Relaxed structures: Pnma Ni3B(010) on I-42d ZnCN2(110)

3 cells of Ni3B(010) on 2 of ZnCN2(110), with [10-1] along [1-1-1]; the film is strained by +3.6% and −3.1% in the plane and +0.1% along its normal. The learned potential PET-MAD placed the film on the substrate, for up to three pairs of terminations. DFT then relaxed up to 6 Å on each side of the interface, with the rest of the substrate held and the rest of the film rigid, and the same atoms of each slab alone.

The interface (24 B, 24 C, 48 N, 72 Ni and 24 Zn atoms), relaxed in r2SCAN+rVV10:
192
Lattice="-2.7246 6.1467 0 -8.1738 -6.1467 0 0 0 43.2" pbc="T T F"
N -7.197 1.43 6.505
N -1.748 1.429 6.505
C -8.826 -4.321 6.733
C -6.102 1.826 6.733
N -7.667 -3.891 6.941
N -4.942 2.255 6.941
Zn -7.572 -2.035 7.321
N -9.108 -0.874 7.257
N -3.658 -0.874 7.257
Zn -4.847 4.112 7.321
Zn -8.857 1.153 7.381
Zn -3.408 1.153 7.381
C -10.229 -1.209 7.61
C -4.779 -1.209 7.61
N -5.885 -1.469 8.047
N -3.16 4.678 8.047
N -8.655 1.418 9.435
N -3.206 1.418 9.435
C -7.538 1.138 9.83
C -2.088 1.138 9.83
Zn -6.129 -1.175 10.03
Zn -3.405 4.971 10.03
N -6.417 0.795 10.184
N -0.967 0.795 10.184
N -7.746 -2.3 10.279
N -5.021 3.847 10.279
Zn -7.509 -4.306 10.523
Zn -4.785 1.841 10.523
C -8.853 -1.924 10.64
C -3.404 -1.924 10.64
N -9.956 -1.599 11.043
N -4.506 -1.599 11.043
N -7.245 -4.532 12.511
N -4.52 1.615 12.511
C -6.13 -4.198 12.896
C -3.406 1.948 12.896
Zn -4.768 -1.816 13.028
Zn -2.043 4.331 13.028
N -7.74 2.333 13.23
N -2.291 2.333 13.23
N -6.378 -0.74 13.385
N -3.654 5.407 13.385
Zn -6.13 1.258 13.587
Zn -0.681 1.258 13.587
C -7.493 -1.125 13.719
C -2.043 -1.125 13.719
N -8.607 -1.459 14.104
N -3.158 -1.459 14.104
N -8.607 -4.688 15.584
N -5.883 1.459 15.584
C -7.493 -5.022 15.969
C -4.768 1.125 15.969
Zn -8.855 -1.258 16.102
Zn -3.406 -1.258 16.102
N -9.103 0.74 16.303
N -3.654 0.74 16.303
N -5.016 -2.333 16.459
N -2.291 3.813 16.459
Zn -7.493 1.816 16.66
Zn -2.043 1.816 16.66
C -6.13 -1.948 16.792
C -3.406 4.198 16.792
N -7.245 -1.615 17.177
N -4.52 4.532 17.177
N -7.233 1.644 18.678
N -1.807 1.65 18.697
C -8.848 -4.214 19.072
Zn -7.579 -1.859 19.111
C -6.122 1.968 19.078
Zn -4.754 4.336 19.168
N -7.721 -3.856 19.388
N -3.634 -0.71 19.443
N -5.012 2.345 19.44
N -9.114 -0.728 19.566
C -4.769 -1.082 19.684
Zn -8.817 1.267 19.814
Zn -3.392 1.272 19.819
C -10.245 -1.066 19.888
N -5.906 -1.402 19.997
N -3.198 4.8 20.276
N -3.232 1.192 21.834
N -8.332 1.401 21.794
Zn -6.105 -1.586 21.918
C -7.353 0.846 22.239
Zn -3.278 4.873 22.303
N -7.632 -2.718 22.393
C -2.15 0.945 22.368
C -3.249 -2.229 22.735
C -8.657 -2.11 22.676
N -4.765 3.631 22.705
N -4.452 -2.043 22.779
N -6.381 0.262 22.758
N -1.06 0.625 22.847
N -9.644 -1.465 23.003
Zn -4.712 1.278 23.242
Zn -6.594 -4.066 23.551
Ni -8.69 -4.95 24.596
Ni -4.761 -2.432 24.646
Ni -6.698 -0.583 24.626
Ni -9.377 -0.422 24.625
Ni -4.845 3.353 24.674
Ni -2.866 1.699 24.757
Ni -7.803 1.304 25.732
B -7.056 -4.948 25.772
Ni -6.903 -2.932 25.765
Ni -9.524 -2.805 25.804
B -8.137 -1.37 25.819
Ni -3.211 -0.834 25.829
Ni -5.049 1.109 25.76
Ni -3.276 5.201 25.849
B -5.189 -0.868 25.853
B -6.331 2.64 25.871
B -3.321 3.236 25.911
B -1.843 0.542 25.965
Ni -8.568 -4.742 27.028
Ni -4.815 -2.435 27.049
Ni -6.756 -0.654 27.042
Ni -9.339 -0.343 27.04
Ni -2.989 1.673 27.131
Ni -4.93 3.413 27.069
Ni -6.323 -4.192 27.837
Ni -8.26 -2.427 27.846
Ni -4.513 -0.104 27.849
Ni -6.464 1.642 27.824
Ni -1.909 -0.399 27.875
Ni -2.672 4.001 27.868
B -7.86 -4.009 29.077
B -4.887 -3.451 29.082
Ni -3.491 -2.01 29.086
Ni -6.171 -1.938 29.082
B -9.419 -1.378 29.088
Ni -10.711 0.123 29.08
Ni -8.025 0.057 29.087
B -6.056 0.075 29.083
B -3.069 0.665 29.097
Ni -4.382 2.145 29.105
Ni -1.651 2.103 29.106
B -4.241 4.154 29.094
Ni -6.315 -4.205 30.317
Ni -8.258 -2.442 30.316
Ni -1.9 -0.393 30.316
Ni -4.499 -0.107 30.317
Ni -6.441 1.656 30.316
Ni -2.683 3.99 30.317
Ni -8.561 -4.77 31.123
Ni -4.803 -2.436 31.123
Ni -6.745 -0.672 31.123
Ni -9.344 -0.387 31.123
Ni -2.987 1.662 31.123
Ni -4.928 3.426 31.123
Ni -9.579 -2.875 32.329
Ni -6.886 -2.935 32.332
Ni -3.222 -0.826 32.329
Ni -7.763 1.223 32.329
Ni -5.07 1.163 32.332
Ni -3.253 5.261 32.332
B -7.007 -4.947 32.354
B -8.179 -1.44 32.353
B -5.191 -0.849 32.354
B -1.821 0.609 32.353
B -6.362 2.658 32.353
B -3.374 3.249 32.354
Ni -8.564 -4.763 33.59
Ni -4.806 -2.435 33.589
Ni -6.748 -0.665 33.59
Ni -9.347 -0.386 33.589
Ni -2.989 1.663 33.589
Ni -4.932 3.433 33.59
Ni -6.315 -4.225 34.331
Ni -8.25 -2.437 34.333
Ni -1.893 -0.388 34.333
Ni -4.499 -0.128 34.331
Ni -6.434 1.661 34.333
Ni -2.683 3.97 34.331
B -7.888 -4.015 35.546
B -4.906 -3.441 35.549
B -9.447 -1.392 35.549
B -6.072 0.082 35.546
B -3.089 0.657 35.549
B -4.255 4.18 35.546
Ni -7.976 -5.993 35.666
Ni -3.51 -2.051 35.671
Ni -6.159 -1.896 35.666
Ni -8.05 -0.002 35.671
Ni -1.693 2.047 35.671
Ni -4.343 2.202 35.666
Ni -6.32 -4.144 36.715
Ni -8.303 -2.486 36.714
Ni -1.946 -0.437 36.714
Ni -4.504 -0.046 36.715
Ni -6.487 1.612 36.714
Ni -2.687 4.052 36.715

The strained slab of Pnma Ni3B(010) alone (24 B and 72 Ni atoms), relaxed in r2SCAN+rVV10:
96
Lattice="-2.7246 6.1467 0 -8.1738 -6.1467 0 0 0 25.6" pbc="T T F"
Ni -8.569 -4.827 6.784
Ni -4.773 -2.401 6.787
Ni -6.754 -0.729 6.784
Ni -9.314 -0.353 6.787
Ni -2.957 1.696 6.786
Ni -4.938 3.369 6.784
Ni -6.909 -2.983 7.842
Ni -9.561 -2.835 7.839
Ni -3.203 -0.784 7.838
Ni -5.093 1.115 7.843
Ni -7.744 1.264 7.839
Ni -3.277 5.212 7.842
B -6.996 -4.953 7.942
B -8.169 -1.449 7.945
B -5.18 -0.855 7.942
B -1.811 0.602 7.944
B -6.352 2.65 7.945
B -3.364 3.242 7.941
Ni -8.575 -4.77 9.179
Ni -4.808 -2.423 9.177
Ni -6.758 -0.671 9.178
Ni -9.348 -0.375 9.177
Ni -2.991 1.674 9.177
Ni -4.942 3.427 9.178
Ni -6.324 -4.194 9.921
Ni -8.278 -2.45 9.921
Ni -1.921 -0.401 9.921
Ni -4.508 -0.096 9.921
Ni -6.462 1.648 9.921
Ni -2.691 4.001 9.921
B -7.878 -4.027 11.165
B -4.891 -3.439 11.165
Ni -3.495 -1.99 11.184
Ni -6.193 -1.946 11.18
B -9.432 -1.39 11.165
Ni -10.734 0.103 11.18
Ni -8.036 0.059 11.184
B -6.062 0.071 11.165
B -3.074 0.659 11.165
Ni -1.679 2.108 11.184
Ni -4.377 2.152 11.18
B -4.245 4.169 11.165
Ni -6.326 -4.205 12.398
Ni -8.268 -2.441 12.398
Ni -1.911 -0.392 12.398
Ni -4.509 -0.107 12.398
Ni -6.452 1.657 12.398
Ni -2.693 3.991 12.398
Ni -8.572 -4.769 13.205
Ni -4.814 -2.435 13.204
Ni -6.755 -0.671 13.205
Ni -9.355 -0.386 13.204
Ni -2.997 1.663 13.204
Ni -4.939 3.427 13.205
B -7.018 -4.946 14.435
Ni -9.589 -2.874 14.411
Ni -6.896 -2.934 14.413
B -8.189 -1.439 14.434
B -5.201 -0.848 14.435
Ni -3.232 -0.825 14.411
B -1.832 0.61 14.434
Ni -7.773 1.223 14.411
Ni -5.08 1.164 14.413
B -6.373 2.659 14.434
B -3.385 3.25 14.435
Ni -3.264 5.262 14.413
Ni -8.575 -4.762 15.671
Ni -4.816 -2.435 15.671
Ni -6.758 -0.664 15.671
Ni -9.357 -0.386 15.671
Ni -3 1.663 15.671
Ni -4.942 3.433 15.671
Ni -6.326 -4.225 16.412
Ni -8.261 -2.436 16.414
Ni -1.903 -0.387 16.414
Ni -4.509 -0.127 16.412
Ni -6.444 1.662 16.414
Ni -2.693 3.971 16.412
B -7.898 -4.015 17.628
B -4.916 -3.44 17.631
B -9.457 -1.391 17.631
B -6.082 0.083 17.628
B -3.1 0.657 17.631
B -4.266 4.181 17.628
Ni -7.986 -5.993 17.748
Ni -6.17 -1.895 17.748
Ni -4.353 2.203 17.748
Ni -3.52 -2.051 17.752
Ni -8.061 -0.002 17.752
Ni -1.704 2.047 17.752
Ni -6.331 -4.143 18.797
Ni -8.313 -2.485 18.795
Ni -1.956 -0.436 18.795
Ni -4.514 -0.045 18.797
Ni -6.497 1.613 18.795
Ni -2.698 4.053 18.797

The interface (24 B, 24 C, 48 N, 72 Ni and 24 Zn atoms), relaxed in r2SCAN+rVV10:
192
Lattice="-2.7246 6.1467 0 -8.1738 -6.1467 0 0 0 43.2" pbc="T T F"
N -7.197 1.43 6.643
N -1.748 1.429 6.643
C -8.826 -4.321 6.871
C -6.102 1.826 6.871
N -7.667 -3.891 7.079
N -4.942 2.255 7.079
N -9.108 -0.874 7.394
N -3.658 -0.874 7.394
Zn -7.572 -2.035 7.459
Zn -8.857 1.153 7.518
Zn -3.408 1.153 7.518
Zn -4.847 4.112 7.459
C -10.229 -1.209 7.748
C -4.779 -1.209 7.748
N -5.885 -1.469 8.184
N -3.16 4.678 8.184
N -8.655 1.418 9.573
N -3.206 1.418 9.573
C -7.538 1.138 9.968
C -2.088 1.138 9.968
Zn -6.129 -1.175 10.168
Zn -3.405 4.971 10.168
N -6.417 0.795 10.322
N -0.967 0.795 10.322
N -7.746 -2.3 10.417
N -5.021 3.847 10.417
Zn -7.509 -4.306 10.661
Zn -4.785 1.841 10.661
C -8.853 -1.924 10.777
C -3.404 -1.924 10.777
N -9.956 -1.599 11.18
N -4.506 -1.599 11.18
N -7.245 -4.532 12.648
N -4.52 1.615 12.648
C -6.13 -4.198 13.034
C -3.406 1.948 13.034
Zn -4.768 -1.816 13.166
Zn -2.043 4.331 13.166
N -7.74 2.333 13.367
N -2.291 2.333 13.367
N -6.378 -0.74 13.523
N -3.654 5.407 13.523
Zn -6.13 1.258 13.724
Zn -0.681 1.258 13.724
C -7.493 -1.125 13.857
C -2.043 -1.125 13.857
N -8.607 -1.459 14.242
N -3.158 -1.459 14.242
N -8.607 -4.688 15.722
N -5.883 1.459 15.722
C -7.493 -5.022 16.107
C -4.768 1.125 16.107
Zn -8.855 -1.258 16.239
Zn -3.406 -1.258 16.239
N -9.103 0.74 16.441
N -3.654 0.74 16.441
N -5.016 -2.333 16.596
N -2.291 3.813 16.596
Zn -7.493 1.816 16.798
Zn -2.043 1.816 16.798
C -6.13 -1.948 16.93
C -3.406 4.198 16.93
N -7.245 -1.615 17.315
N -4.52 4.532 17.315
N -7.226 1.62 18.798
N -1.805 1.626 18.812
C -8.848 -4.227 19.177
C -6.116 1.95 19.197
Zn -7.592 -1.86 19.257
Zn -4.746 4.327 19.334
N -7.72 -3.862 19.48
N -3.641 -0.735 19.593
N -5.007 2.33 19.556
N -9.156 -0.757 19.696
C -4.782 -1.092 19.838
Zn -8.831 1.238 19.89
Zn -3.385 1.254 19.938
C -10.267 -1.098 20.082
N -5.925 -1.389 20.15
N -3.206 4.765 20.508
N -3.185 1.251 21.925
N -8.406 1.401 21.859
Zn -6.193 -1.514 22.081
C -7.422 0.882 22.34
N -7.799 -2.601 22.399
C -2.124 0.974 22.481
Zn -3.364 4.848 22.556
C -8.787 -2.113 22.907
N -6.441 0.334 22.879
N -4.882 3.596 22.864
C -3.37 -2.252 22.954
N -4.573 -2.049 22.953
N -1.071 0.643 23.027
Zn -4.694 1.359 23.288
Zn -6.764 -4.114 23.518
N -9.797 -1.649 23.469
Ni -8.754 -4.786 24.778
Ni -4.947 -2.333 24.795
Ni -6.796 -0.45 24.774
Ni -9.496 -0.236 24.812
Ni -4.989 3.482 24.829
Ni -3.053 1.737 25.015
Ni -1.628 3.615 25.451
Ni -7.21 -2.859 25.573
Ni -3.488 -0.557 25.604
Ni -5.338 1.235 25.639
Ni -8.026 1.526 25.569
Ni -3.594 5.289 25.631
B -8.688 -3.662 26.666
Ni -8.197 -0.956 26.745
B -6.817 0.476 26.749
Ni -7.378 -5.152 26.777
B -5.683 -3.09 26.803
B -2.302 -1.596 26.786
Ni -5.582 -1.092 26.785
B -10.188 -1.024 26.784
B -3.8 1.029 26.844
Ni -6.424 3.112 26.798
Ni -3.729 3.065 26.834
Ni -1.828 0.988 26.878
Ni -7.247 -2.913 28.029
Ni -7.987 1.483 28.028
Ni -1.602 3.536 27.97
Ni -3.46 -0.581 28.061
Ni -5.405 1.167 28.058
Ni -3.57 5.257 28.07
Ni -8.726 -4.69 28.845
Ni -4.99 -2.343 28.83
Ni -6.933 -0.599 28.831
Ni -9.507 -0.287 28.814
Ni -3.156 1.774 28.834
Ni -5.122 3.495 28.837
Ni -6.649 -4.182 30.065
Ni -8.504 -2.203 30.066
B -6.538 -2.177 30.064
B -3.546 -1.589 30.065
Ni -2.146 -0.154 30.066
Ni -4.832 -0.084 30.065
B -0.18 -0.128 30.064
B -8.088 0.46 30.065
Ni -6.687 1.895 30.066
B -4.721 1.921 30.064
B -1.73 2.509 30.065
Ni -3.016 4.014 30.065
Ni -8.74 -4.692 31.297
Ni -4.981 -2.358 31.298
Ni -6.924 -0.594 31.297
Ni -9.522 -0.309 31.298
Ni -3.165 1.74 31.298
Ni -5.107 3.504 31.297
Ni -7.227 -2.922 32.105
Ni -3.469 -0.588 32.104
Ni -5.41 1.176 32.105
Ni -8.01 1.461 32.104
Ni -1.653 3.51 32.104
Ni -3.594 5.274 32.105
B -8.656 -3.701 33.309
B -5.662 -3.096 33.311
B -2.299 -1.652 33.309
B -10.203 -1.047 33.311
Ni -8.239 -1.014 33.349
B -6.84 0.397 33.309
B -3.845 1.002 33.311
Ni -1.881 1.035 33.349
Ni -6.422 3.084 33.349
Ni -7.376 -5.199 33.352
Ni -5.559 -1.101 33.352
Ni -3.743 2.996 33.352
Ni -7.21 -2.928 34.534
Ni -3.449 -0.6 34.534
Ni -5.393 1.17 34.534
Ni -7.99 1.449 34.534
Ni -1.633 3.498 34.534
Ni -3.577 5.268 34.534
Ni -8.712 -4.709 35.462
Ni -4.954 -2.384 35.459
Ni -6.896 -0.611 35.462
Ni -9.495 -0.335 35.459
Ni -3.138 1.714 35.459
Ni -5.079 3.487 35.462
B -6.583 -2.273 36.416
B -3.518 -1.502 36.412
B -8.059 0.547 36.412
B -4.766 1.824 36.416
B -1.701 2.596 36.412
B -2.95 5.922 36.416
Ni -6.647 -4.205 36.567
Ni -8.492 -2.213 36.574
Ni -2.135 -0.164 36.574
Ni -4.83 -0.107 36.567
Ni -6.676 1.885 36.574
Ni -3.014 3.991 36.567

The strained slab of Pnma Ni3B(010) alone (24 B and 72 Ni atoms), relaxed in r2SCAN+rVV10:
96
Lattice="-2.7246 6.1467 0 -8.1738 -6.1467 0 0 0 25.6" pbc="T T F"
Ni -8.768 -4.706 6.97
Ni -4.978 -2.325 6.975
Ni -6.952 -0.609 6.97
Ni -9.519 -0.277 6.975
Ni -3.161 1.772 6.975
Ni -5.136 3.489 6.97
Ni -7.255 -2.932 7.555
Ni -3.471 -0.541 7.551
Ni -5.438 1.166 7.554
Ni -8.011 1.509 7.55
Ni -1.655 3.558 7.551
Ni -3.622 5.263 7.555
B -8.682 -3.668 8.79
B -5.696 -3.088 8.796
B -2.324 -1.619 8.79
B -10.237 -1.038 8.796
B -6.865 0.43 8.79
B -3.879 1.01 8.796
Ni -7.352 -5.146 8.866
Ni -8.255 -1.053 8.87
Ni -5.537 -1.05 8.866
Ni -1.897 0.995 8.87
Ni -6.439 3.044 8.87
Ni -3.72 3.048 8.865
Ni -7.231 -2.926 10.069
Ni -3.461 -0.576 10.066
Ni -5.414 1.171 10.068
Ni -8.001 1.473 10.066
Ni -1.644 3.522 10.066
Ni -3.598 5.269 10.068
Ni -8.758 -4.696 10.87
Ni -4.992 -2.342 10.868
Ni -6.942 -0.599 10.87
Ni -9.533 -0.293 10.868
Ni -3.175 1.756 10.868
Ni -5.125 3.499 10.87
Ni -6.664 -4.181 12.098
Ni -8.519 -2.202 12.098
B -6.553 -2.176 12.097
B -3.562 -1.587 12.098
Ni -2.161 -0.153 12.098
Ni -4.847 -0.083 12.098
B -0.195 -0.127 12.097
B -8.103 0.462 12.098
Ni -6.702 1.896 12.098
B -4.736 1.922 12.097
B -1.745 2.51 12.098
Ni -3.031 4.015 12.098
Ni -8.755 -4.691 13.33
Ni -4.996 -2.357 13.331
Ni -6.939 -0.593 13.33
Ni -9.537 -0.308 13.331
Ni -3.18 1.741 13.331
Ni -5.122 3.505 13.33
Ni -7.242 -2.921 14.138
Ni -3.484 -0.587 14.137
Ni -5.426 1.177 14.138
Ni -8.025 1.462 14.137
Ni -1.668 3.511 14.137
Ni -3.609 5.275 14.138
B -8.671 -3.7 15.342
B -5.677 -3.095 15.344
B -2.314 -1.651 15.342
B -10.218 -1.046 15.344
B -6.855 0.398 15.342
B -3.86 1.003 15.344
Ni -7.391 -5.198 15.385
Ni -5.574 -1.1 15.385
Ni -8.254 -1.013 15.382
Ni -1.896 1.036 15.382
Ni -3.758 2.998 15.385
Ni -6.437 3.085 15.382
Ni -7.225 -2.927 16.567
Ni -3.464 -0.599 16.567
Ni -5.409 1.171 16.567
Ni -8.005 1.45 16.567
Ni -1.648 3.499 16.567
Ni -3.592 5.269 16.567
Ni -8.727 -4.708 17.495
Ni -4.969 -2.382 17.492
Ni -6.911 -0.61 17.495
Ni -9.51 -0.333 17.492
Ni -3.153 1.715 17.492
Ni -5.094 3.488 17.495
B -6.598 -2.272 18.449
B -3.533 -1.501 18.445
B -8.074 0.548 18.445
B -4.782 1.826 18.449
B -1.716 2.597 18.445
B -2.965 5.923 18.449
Ni -6.662 -4.204 18.6
Ni -8.507 -2.212 18.607
Ni -2.15 -0.163 18.607
Ni -4.846 -0.106 18.6
Ni -6.691 1.886 18.607
Ni -3.029 3.992 18.6

The interface (24 B, 24 C, 48 N, 72 Ni and 24 Zn atoms), relaxed in r2SCAN+rVV10:
192
Lattice="-2.7246 6.1467 0 -8.1738 -6.1467 0 0 0 43.2" pbc="T T F"
N -7.197 1.43 6.54
N -1.748 1.429 6.54
C -8.826 -4.321 6.768
C -6.102 1.826 6.768
N -7.667 -3.891 6.976
N -4.942 2.255 6.976
N -9.108 -0.874 7.292
N -3.658 -0.874 7.292
Zn -7.572 -2.035 7.357
Zn -8.857 1.153 7.416
Zn -3.408 1.153 7.416
Zn -4.847 4.112 7.357
C -10.229 -1.209 7.645
C -4.779 -1.209 7.645
N -5.885 -1.469 8.082
N -3.16 4.678 8.082
N -8.655 1.418 9.471
N -3.206 1.418 9.471
C -7.538 1.138 9.866
C -2.088 1.138 9.866
Zn -6.129 -1.175 10.066
Zn -3.405 4.971 10.066
N -6.417 0.795 10.219
N -0.967 0.795 10.219
N -7.746 -2.3 10.314
N -5.021 3.847 10.314
Zn -7.509 -4.306 10.558
Zn -4.785 1.841 10.558
C -8.853 -1.924 10.675
C -3.404 -1.924 10.675
N -9.956 -1.599 11.078
N -4.506 -1.599 11.078
N -7.245 -4.532 12.546
N -4.52 1.615 12.546
C -6.13 -4.198 12.931
C -3.406 1.948 12.931
Zn -4.768 -1.816 13.063
Zn -2.043 4.331 13.063
N -7.74 2.333 13.265
N -2.291 2.333 13.265
N -6.378 -0.74 13.42
N -3.654 5.407 13.42
Zn -6.13 1.258 13.622
Zn -0.681 1.258 13.622
C -7.493 -1.125 13.754
C -2.043 -1.125 13.754
N -8.607 -1.459 14.139
N -3.158 -1.459 14.139
N -8.607 -4.688 15.619
N -5.883 1.459 15.619
C -7.493 -5.022 16.004
C -4.768 1.125 16.004
Zn -8.855 -1.258 16.137
Zn -3.406 -1.258 16.137
N -9.103 0.74 16.338
N -3.654 0.74 16.338
N -5.016 -2.333 16.494
N -2.291 3.813 16.494
Zn -7.493 1.816 16.695
Zn -2.043 1.816 16.695
C -6.13 -1.948 16.828
C -3.406 4.198 16.828
N -7.245 -1.615 17.213
N -4.52 4.532 17.213
N -7.227 1.631 18.714
N -1.8 1.633 18.701
C -8.857 -4.207 19.097
C -6.103 1.948 19.084
Zn -7.495 -1.843 19.204
Zn -4.78 4.319 19.183
N -7.744 -3.837 19.447
N -4.98 2.324 19.398
N -3.651 -0.736 19.545
N -9.058 -0.718 19.568
C -10.208 -1.038 19.83
Zn -3.384 1.244 19.821
Zn -8.827 1.293 19.839
C -4.751 -1.17 19.855
N -5.841 -1.574 20.231
N -3.185 4.865 20.162
N -3.025 1.386 21.812
N -8.558 1.394 21.86
C -7.391 1.071 22.083
Zn -3.423 4.899 22.147
Zn -6.074 -1.279 22.217
N -6.231 0.716 22.23
C -1.938 1.091 22.274
N -4.999 3.707 22.306
N -7.659 -2.329 22.644
C -3.346 -2.092 22.714
C -8.862 -2.084 22.77
N -0.857 0.709 22.759
N -1.875 4.179 23.001
Zn -4.622 1.694 23.069
Zn -7.268 -4.346 23.187
N -4.441 -1.816 23.256
B -4.463 -2.206 24.752
Ni -1.237 0.322 24.866
Ni -2.16 4.396 24.944
Ni -7.549 -1.769 24.986
Ni -4.007 0.324 25.054
Ni -5.743 -3.737 25.174
B -5.916 0.33 25.245
B -2.604 1.645 25.235
Ni -5.912 2.269 25.163
B -4.079 4.551 25.241
B -7.666 -3.705 25.3
B -8.937 -0.442 25.303
Ni -3.028 -1.606 26.139
Ni -7.385 -5.399 26.205
Ni -5.52 -1.329 26.174
Ni -7.519 0.475 26.22
Ni -1.17 2.515 26.204
Ni -3.79 2.823 26.151
Ni -7.095 -3.047 27.125
Ni -9.045 -1.331 27.088
Ni -2.662 0.733 27.076
Ni -5.264 0.992 27.135
Ni -7.192 2.78 27.148
Ni -3.464 5.146 27.052
Ni -4.223 -0.898 28.276
B -2.258 -0.855 28.325
Ni -6.926 -0.815 28.289
B -10.173 -0.257 28.317
Ni -8.787 1.181 28.299
Ni -0.577 1.232 28.288
B -3.815 1.786 28.325
Ni -2.44 3.229 28.276
Ni -5.102 3.294 28.278
B -8.642 -2.916 28.357
B -5.633 -2.302 28.359
B -6.813 1.19 28.36
Ni -9.013 -1.32 29.544
Ni -2.653 0.725 29.541
Ni -3.426 5.124 29.538
Ni -7.063 -3.074 29.563
Ni -5.236 1.02 29.565
Ni -7.188 2.778 29.57
Ni -7.365 -5.404 30.343
Ni -2.949 -1.592 30.343
Ni -5.549 -1.307 30.343
Ni -7.49 0.457 30.343
Ni -1.133 2.506 30.343
Ni -3.732 2.791 30.343
B -7.749 -3.822 31.577
Ni -5.783 -3.796 31.576
B -4.384 -2.36 31.576
Ni -7.639 -1.816 31.576
B -8.925 -0.311 31.576
Ni -1.281 0.233 31.576
B -5.932 0.276 31.577
Ni -3.966 0.302 31.576
B -2.568 1.737 31.576
Ni -5.822 2.282 31.576
B -4.116 4.374 31.577
Ni -2.15 4.4 31.576
Ni -7.365 -5.405 32.801
Ni -2.953 -1.596 32.801
Ni -5.549 -1.308 32.801
Ni -7.494 0.452 32.801
Ni -1.137 2.501 32.801
Ni -3.732 2.79 32.801
Ni -7.067 -3.082 33.599
Ni -9.013 -1.32 33.6
Ni -2.656 0.729 33.6
Ni -5.251 1.016 33.599
Ni -7.197 2.777 33.6
Ni -3.434 5.114 33.599
Ni -4.225 -0.853 34.795
Ni -6.939 -0.841 34.795
Ni -8.766 1.196 34.795
Ni -0.582 1.208 34.795
Ni -2.409 3.245 34.795
Ni -5.123 3.256 34.795
B -8.603 -2.9 34.86
B -5.624 -2.331 34.859
B -2.245 -0.851 34.86
B -10.165 -0.282 34.859
B -6.786 1.198 34.86
B -3.808 1.767 34.859
Ni -7.051 -3.052 36.113
Ni -9.024 -1.352 36.113
Ni -2.667 0.697 36.113
Ni -5.235 1.046 36.113
Ni -7.208 2.746 36.113
Ni -3.418 5.144 36.113
Ni -7.346 -5.38 36.681
Ni -2.961 -1.626 36.678
Ni -5.53 -1.283 36.681
Ni -7.502 0.423 36.678
Ni -1.144 2.472 36.678
Ni -3.713 2.815 36.681

The strained slab of Pnma Ni3B(010) alone (24 B and 72 Ni atoms), relaxed in r2SCAN+rVV10:
96
Lattice="-2.7246 6.1467 0 -8.1738 -6.1467 0 0 0 25.6" pbc="T T F"
Ni -5.784 -3.795 6.997
Ni -7.619 -1.781 7.002
Ni -3.967 0.304 6.997
Ni -1.261 0.269 7.002
Ni -5.803 2.317 7.002
Ni -2.151 4.4 6.997
B -7.706 -3.713 7.122
B -4.416 -2.439 7.126
B -8.957 -0.391 7.126
B -5.89 0.386 7.122
B -2.6 1.659 7.126
B -4.073 4.484 7.122
Ni -7.385 -5.376 8.096
Ni -2.973 -1.562 8.097
Ni -5.569 -1.278 8.095
Ni -7.514 0.486 8.097
Ni -1.157 2.535 8.098
Ni -3.753 2.82 8.095
Ni -4.478 -3.337 9.026
Ni -7.078 -3.063 9.025
Ni -9.018 -1.288 9.027
Ni -2.661 0.761 9.026
Ni -5.262 1.034 9.025
Ni -3.446 5.132 9.025
Ni -4.232 -0.864 10.203
Ni -6.92 -0.794 10.202
Ni -8.773 1.186 10.203
Ni -0.563 1.254 10.202
Ni -2.416 3.235 10.203
Ni -5.104 3.304 10.202
B -8.62 -2.89 10.259
B -5.629 -2.291 10.259
B -2.262 -0.841 10.259
B -10.169 -0.242 10.259
B -6.803 1.208 10.259
B -3.812 1.807 10.259
Ni -7.053 -3.062 11.475
Ni -9 -1.306 11.474
Ni -2.643 0.743 11.474
Ni -5.237 1.036 11.475
Ni -7.184 2.791 11.474
Ni -3.42 5.133 11.475
Ni -7.36 -5.389 12.261
Ni -2.944 -1.577 12.262
Ni -5.543 -1.292 12.261
Ni -7.485 0.472 12.262
Ni -1.127 2.521 12.262
Ni -3.727 2.806 12.261
B -7.743 -3.807 13.495
Ni -5.777 -3.781 13.494
B -4.379 -2.345 13.495
Ni -7.633 -1.801 13.495
B -8.92 -0.297 13.495
Ni -1.276 0.248 13.495
B -5.927 0.291 13.495
Ni -3.961 0.317 13.494
B -2.562 1.752 13.495
Ni -5.817 2.297 13.495
B -4.111 4.389 13.495
Ni -2.144 4.415 13.494
Ni -7.36 -5.391 14.72
Ni -2.948 -1.582 14.72
Ni -5.543 -1.293 14.72
Ni -7.489 0.467 14.72
Ni -1.131 2.516 14.72
Ni -3.727 2.805 14.72
Ni -4.467 -3.354 15.519
Ni -7.062 -3.067 15.517
Ni -9.008 -1.306 15.519
Ni -2.65 0.743 15.519
Ni -5.245 1.031 15.517
Ni -3.429 5.129 15.517
Ni -6.934 -0.827 16.714
Ni -4.22 -0.838 16.714
Ni -8.761 1.211 16.714
Ni -0.576 1.222 16.714
Ni -5.117 3.271 16.714
Ni -2.403 3.26 16.714
B -8.597 -2.885 16.779
B -5.618 -2.316 16.778
B -2.24 -0.836 16.779
B -10.159 -0.267 16.778
B -6.781 1.213 16.779
B -3.802 1.781 16.778
Ni -7.046 -3.037 18.032
Ni -9.019 -1.337 18.031
Ni -2.661 0.712 18.031
Ni -5.229 1.061 18.032
Ni -7.202 2.761 18.031
Ni -3.413 5.159 18.032
Ni -7.341 -5.365 18.6
Ni -2.955 -1.611 18.597
Ni -5.524 -1.268 18.6
Ni -7.496 0.438 18.597
Ni -1.139 2.487 18.597
Ni -3.708 2.83 18.6
